Relaxed point defects in Pb6Se5 (C2/m)

Each is one defect in a periodic cell, named by the atoms that it adds and removes. Nearby atoms may have rearranged, and its site needn't be the most stable one. Unless it was free, the lattice is the bulk crystal's, which may come from another functional.

One Pb vacancy (Pb29Se25), relaxed in r2SCAN+rVV10:
54
Lattice="-9.8002 0 7.0188 0 12.7505 0 1.2302 -31.8762 -14.0271" pbc="T T T"
Pb -1.058 -27.515 -12.057
Pb -1.058 -23.487 -12.057
Pb -1.242 -19.126 -12.042
Se -3.672 -27.6 -10.495
Se -3.672 -23.402 -10.495
Se 0.009 -21.177 -10.493
Se 0.009 -17.074 -10.493
Pb -2.492 -21.016 -8.931
Pb -2.492 -17.235 -8.931
Pb -6.047 -19.126 -8.734
Pb -2.353 -12.75 -8.714
Se -4.881 -21.368 -7.012
Se -4.881 -16.883 -7.012
Se -1.202 -14.963 -6.956
Se -4.819 -12.75 -6.955
Se -1.202 -10.538 -6.956
Se -8.523 -27.829 -6.917
Se -8.523 -23.173 -6.917
Se -1.422 -19.126 -6.896
Pb -3.727 -19.126 -5.314
Pb -0.091 -12.75 -5.27
Pb -7.44 -25.501 -5.197
Pb -7.307 -21.223 -5.238
Pb -7.307 -17.028 -5.238
Pb -3.577 -14.784 -5.174
Pb -3.577 -10.717 -5.174
Pb 0.105 -8.381 -5.188
Pb 0.105 -4.37 -5.188
Se -6.12 -14.85 -3.488
Se -6.12 -10.651 -3.488
Se -2.372 -8.452 -3.454
Se -2.372 -4.298 -3.454
Pb -1.285 -1.971 -1.891
Pb -1.285 1.971 -1.891
Pb -8.609 -14.858 -1.777
Pb -8.609 -10.643 -1.777
Pb -4.893 -8.468 -1.705
Pb -4.893 -4.283 -1.705
Pb -4.795 0 -1.748
Pb -1.205 6.375 -1.742
Se -3.665 -2.322 -0.071
Se -3.665 2.322 -0.071
Se -7.348 -12.75 -0.042
Se -7.322 -8.644 0.032
Se -7.322 -4.106 0.032
Se -3.602 6.375 0.034
Pb -6.234 -6.375 1.809
Pb -6.093 -2.141 1.751
Pb -6.093 2.141 1.751
Se -8.539 -2.169 3.529
Se -8.539 2.169 3.529
Pb -7.388 4.37 5.162
Pb -7.388 8.381 5.162
Se -9.744 0 6.964
